Relaxed structures: PtIn4

Films of PtIn4 with (101) faces were cut to different thicknesses. Each has the bulk's composition, and bare surfaces. The in-plane lattice was held at the bulk's, and all atoms relaxed.

The (101) surface of PtIn4 (P4/nbm), 4.3 Å film, relaxed in PBEsol (VASP):
10
Lattice="6.3235 0 0 0 8.5787 0 0 0 15.8214" pbc="T T F"
In 0.711 2.859 5.917
In 4.392 4.296 6.548
In 4.161 0.381 7.155
In 2.259 6.407 7.413
Pt 2.685 2.507 7.703
Pt 0.477 4.485 8.119
In 0.903 0.585 8.409
In 5.324 6.611 8.666
In 5.093 2.696 9.273
In 2.45 4.133 9.905

The (101) surface of PtIn4 (P4/nbm), 6.4 Å film, relaxed in PBEsol (VASP):
15
Lattice="6.3235 0 0 0 8.5787 0 0 0 17.9579" pbc="T T F"
In 0.967 3.831 6.46
In 4.411 0.124 6.676
In 4.356 4.773 7.048
In 1.109 0.562 7.19
Pt 3.091 2.396 7.156
In 2.063 6.511 8.288
In 5.242 2.212 8.864
Pt 0.103 4.661 8.979
In 5.242 7.111 9.094
In 2.063 2.812 9.669
In 1.109 0.181 10.767
Pt 3.091 6.926 10.802
In 4.356 4.55 10.91
In 4.411 0.619 11.282
In 0.967 5.491 11.498

The (101) surface of PtIn4 (P4/nbm), 8.5 Å film, relaxed in PBEsol (VASP):
20
Lattice="6.3235 0 0 0 8.5787 0 0 0 20.0944" pbc="T T F"
In 0.871 3.821 6.475
In 4.201 8.519 6.675
Pt 3.029 2.337 7.049
In 4.201 4.787 7.1
In 1.025 0.479 7.338
In 2.051 6.436 8.543
In 5.139 2.181 8.781
Pt 6.309 4.672 8.994
In 5.201 7.153 9.229
In 1.972 2.852 9.486
In 1.19 0.223 10.608
In 4.284 4.5 10.865
Pt 3.176 6.981 11.1
In 4.347 0.894 11.314
In 1.11 5.217 11.552
In 2.137 2.595 12.756
Pt 0.133 0.738 13.045
In 5.284 6.866 12.995
In 5.285 3.135 13.419
In 2.291 7.832 13.619
